Relaxed structures: Fm-3m NaBr(110) on Aea2 Si2CN4(100)

4 cells of NaBr(110) on 3 of Si2CN4(100), with [1-12] along [011]; the film is strained by +2.5% and +0.5% in the plane and −1.0% along its normal. The learned potential PET-MAD placed the film on the substrate, for up to three pairs of terminations. DFT then relaxed up to 6 Å on each side of the interface, with the rest of the substrate held and the rest of the film rigid, and the same atoms of each slab alone.

The interface (36 Br, 21 C, 84 N, 36 Na and 42 Si atoms), relaxed in r2SCAN+rVV10:
219
Lattice="-2.4176 6.9684 0 -12.0878 -6.9684 0 0 0 50.4" pbc="T T F"
N -12.821 -4.288 7.079
N -7.986 -4.288 7.079
N -5.568 2.68 7.079
C -12.375 -0.365 7.535
C -7.54 -0.365 7.535
C -2.705 -0.365 7.535
N -12.619 0.836 7.504
N -7.784 0.836 7.504
N -2.949 0.836 7.504
Si -9.476 -4.636 7.573
N -12.24 -1.544 7.566
N -7.405 -1.544 7.566
Si -7.058 2.332 7.573
Si -2.223 2.332 7.573
N -4.987 5.425 7.566
Si -12.109 -3.179 8.095
Si -7.274 -3.179 8.095
Si -4.857 3.79 8.095
N -10.425 -3.472 8.371
N -8.007 3.497 8.371
N -3.172 3.497 8.371
N -12.825 -3.228 9.71
N -7.99 -3.228 9.71
N -5.573 3.741 9.71
Si -9.669 -2.867 9.829
Si -7.252 4.102 9.829
Si -2.417 4.102 9.829
N -9.941 -1.205 10.013
N -5.106 -1.205 10.013
N -2.688 5.763 10.013
C -9.887 -0.038 10.312
C -5.052 -0.038 10.312
C -0.217 -0.038 10.312
N -12.316 -5.837 10.598
N -9.898 1.131 10.598
N -5.063 1.131 10.598
Si -12.084 -4.181 10.938
Si -9.666 2.788 10.938
Si -4.831 2.788 10.938
N -10.416 -3.779 11.097
N -7.999 3.19 11.097
N -3.163 3.19 11.097
N -12.825 -3.801 12.448
N -7.989 -3.801 12.448
N -5.572 3.167 12.448
Si -9.665 -4.153 12.603
Si -7.247 2.816 12.603
Si -2.412 2.816 12.603
N -12.362 1.196 12.987
N -7.527 1.196 12.987
N -2.692 1.196 12.987
C -12.33 0 13.129
C -7.495 0 13.129
C -2.66 0 13.129
N -12.362 -1.196 13.27
N -7.527 -1.196 13.27
N -2.692 -1.196 13.27
Si -12.082 -2.816 13.654
Si -7.247 -2.816 13.654
Si -4.83 4.153 13.654
N -10.407 -3.167 13.809
N -5.572 -3.167 13.809
N -3.154 3.801 13.809
N -12.825 -3.167 15.172
N -7.989 -3.167 15.172
N -5.572 3.801 15.172
Si -9.665 -2.816 15.326
Si -7.247 4.153 15.326
Si -2.412 4.153 15.326
N -9.944 -1.196 15.711
N -5.109 -1.196 15.711
N -2.692 5.772 15.711
C -9.913 0 15.852
C -5.077 0 15.852
C -0.242 0 15.852
N -12.362 -5.772 15.993
N -9.944 1.196 15.993
N -5.109 1.196 15.993
Si -12.082 -4.153 16.378
Si -7.247 -4.153 16.378
Si -4.83 2.816 16.378
N -10.407 -3.801 16.532
N -7.989 3.167 16.532
N -3.154 3.167 16.532
N -12.825 -3.801 17.895
N -7.989 -3.801 17.895
N -5.572 3.167 17.895
Si -9.665 -4.153 18.05
Si -7.247 2.816 18.05
Si -2.412 2.816 18.05
N -12.362 1.196 18.434
N -7.527 1.196 18.434
N -2.692 1.196 18.434
C -12.33 0 18.575
C -7.495 0 18.575
C -2.66 0 18.575
N -12.362 -1.196 18.716
N -7.527 -1.196 18.716
N -2.692 -1.196 18.716
Si -12.082 -2.816 19.101
Si -7.247 -2.816 19.101
Si -4.83 4.153 19.101
N -10.407 -3.167 19.255
N -5.572 -3.167 19.255
N -3.154 3.801 19.255
N -7.993 -3.177 20.634
N -12.816 -3.15 20.628
N -5.583 3.746 20.582
Si -9.666 -2.778 20.772
Si -7.264 4.076 20.786
Si -2.393 4.223 20.752
N -9.885 -1.123 21.07
N -2.667 5.866 21.096
N -5.128 -1.273 21.23
C -4.992 -0.079 21.28
N -4.897 1.121 21.336
C -9.972 0.039 21.37
C -0.22 0.074 21.376
N -12.34 -5.725 21.668
N -10.119 1.197 21.679
Si -4.759 2.749 21.714
Si -12.089 -4.057 21.919
Si -7.3 -4.135 21.907
N -8.009 3.051 21.948
N -10.407 -3.69 22.035
N -3.136 3.246 21.957
N -5.559 3.18 23.186
N -12.874 -3.562 23.402
N -7.971 -3.638 23.446
Si -7.189 2.682 23.437
Si -9.692 -3.838 23.629
N -7.144 0.967 23.617
Si -2.48 3.106 23.58
N -3.015 -0.973 23.859
C -2.814 0.242 23.921
Si -4.767 4.479 23.91
N -2.675 1.422 23.976
N -10.013 -5.468 24.141
N -12.496 -0.914 24.145
C -7.153 -0.137 24.088
C -12.419 0.294 24.127
Si -12.031 -2.504 24.49
Si -6.912 -2.92 24.637
N -7.227 -1.232 24.614
N -3.321 4.184 24.582
N -10.427 -2.818 24.74
N -7.804 3.445 24.765
Na -9.354 -1.16 26.148
Na -10.552 -4.548 26.583
Br -13.037 -3.091 26.572
Na -6.756 2.194 26.646
Na -3.599 5.332 26.714
Br -7.648 -3.294 26.804
Br -4.437 0.407 26.771
Br -11.425 0.235 27.217
Br -5.384 3.867 28.617
Na -5.445 -1.322 28.734
Br -7.87 0.377 28.738
Br -0.556 0.243 28.766
Na -3.07 1.825 28.769
Br -10.259 -3.241 29.136
Na -12.563 -1.461 29.076
Na -10.314 1.907 29.159
Na -6.599 2.042 30.837
Br -1.891 3.698 30.829
Na -11.523 -5.003 30.943
Br -6.559 -3.159 30.858
Na -9.002 -1.424 30.915
Br -4.237 0.268 30.943
Na -4.243 5.51 30.857
Br -11.482 0.246 31.117
Br -10.271 -3.215 33.004
Na -12.688 -1.473 33.004
Na -5.436 -1.473 33.004
Br -7.853 0.269 33.004
Br -0.601 0.269 33.004
Na -10.271 2.011 33.004
Na -3.018 2.011 33.004
Br -5.436 3.753 33.004
Na -11.48 -4.957 35.066
Br -6.645 -3.215 35.066
Na -9.062 -1.473 35.066
Br -11.48 0.269 35.066
Br -4.227 0.269 35.066
Na -6.644 2.011 35.066
Br -1.809 3.753 35.066
Na -4.227 5.495 35.066
Br -10.271 -3.215 37.127
Na -12.688 -1.473 37.127
Na -5.436 -1.473 37.127
Br -7.853 0.269 37.127
Br -0.601 0.269 37.127
Na -10.271 2.011 37.127
Na -3.018 2.011 37.127
Br -5.436 3.753 37.127
Na -11.479 -4.957 39.158
Br -6.642 -3.217 39.202
Na -9.061 -1.473 39.158
Br -11.477 0.267 39.202
Br -4.224 0.267 39.202
Na -6.644 2.011 39.158
Br -1.806 3.751 39.202
Na -4.226 5.496 39.158
Br -10.262 -3.217 41.221
Br -7.845 0.267 41.221
Br -0.592 0.267 41.221
Br -5.427 3.751 41.221
Na -12.676 -1.472 41.348
Na -5.423 -1.473 41.348
Na -10.259 2.012 41.348
Na -3.006 2.012 41.348
Na -11.47 -4.961 43.116
Na -9.052 -1.477 43.116
Na -6.634 2.007 43.116
Na -4.217 5.491 43.116
Br -6.632 -3.219 43.338
Br -11.467 0.266 43.338
Br -4.214 0.266 43.338
Br -1.796 3.75 43.338

The strained slab of Fm-3m NaBr(110) alone (36 Br and 36 Na atoms), relaxed in r2SCAN+rVV10:
72
Lattice="-2.4176 6.9684 0 -12.0878 -6.9684 0 0 0 30.24" pbc="T T F"
Br -6.644 -3.219 6.847
Br -11.472 0.269 6.845
Br -4.218 0.267 6.846
Br -1.796 3.754 6.847
Na -11.461 -4.961 7.064
Na -9.067 -1.47 7.067
Na -6.646 2.015 7.06
Na -4.218 5.493 7.06
Na -12.681 -1.471 8.833
Na -5.429 -1.474 8.826
Na -10.262 2.019 8.845
Na -3.007 2.013 8.83
Br -10.267 -3.215 8.971
Br -7.85 0.271 8.966
Br -0.593 0.272 8.97
Br -5.432 3.753 8.962
Na -11.481 -4.957 11.038
Br -6.644 -3.213 10.996
Na -9.062 -1.469 11.033
Br -11.478 0.272 10.992
Br -4.228 0.271 10.987
Na -6.642 2.01 11.031
Br -1.809 3.754 10.993
Na -4.229 5.499 11.032
Br -10.274 -3.213 13.062
Na -12.692 -1.47 13.062
Na -5.439 -1.471 13.062
Br -7.857 0.272 13.062
Br -0.604 0.272 13.062
Na -10.274 2.014 13.062
Na -3.022 2.014 13.062
Br -5.439 3.756 13.062
Na -11.483 -4.955 15.123
Br -6.648 -3.213 15.123
Na -9.065 -1.47 15.123
Br -11.483 0.272 15.123
Br -4.23 0.272 15.123
Na -6.648 2.014 15.123
Br -1.813 3.756 15.123
Na -4.23 5.498 15.123
Br -10.274 -3.213 17.184
Na -12.692 -1.47 17.184
Na -5.439 -1.471 17.184
Br -7.857 0.272 17.184
Br -0.604 0.272 17.184
Na -10.274 2.014 17.184
Na -3.022 2.014 17.184
Br -5.439 3.756 17.184
Na -11.482 -4.954 19.216
Na -9.065 -1.47 19.216
Na -6.647 2.014 19.216
Na -4.23 5.498 19.216
Br -6.645 -3.215 19.26
Br -11.48 0.27 19.26
Br -4.227 0.27 19.26
Br -1.81 3.754 19.26
Br -10.265 -3.215 21.278
Br -7.848 0.269 21.278
Br -0.595 0.269 21.278
Br -5.43 3.754 21.278
Na -12.679 -1.47 21.405
Na -5.427 -1.47 21.405
Na -10.262 2.014 21.405
Na -3.009 2.014 21.405
Na -11.473 -4.959 23.174
Na -9.055 -1.474 23.174
Na -6.638 2.01 23.174
Na -4.22 5.494 23.174
Br -6.635 -3.216 23.395
Br -11.47 0.268 23.395
Br -4.217 0.268 23.395
Br -1.8 3.752 23.395
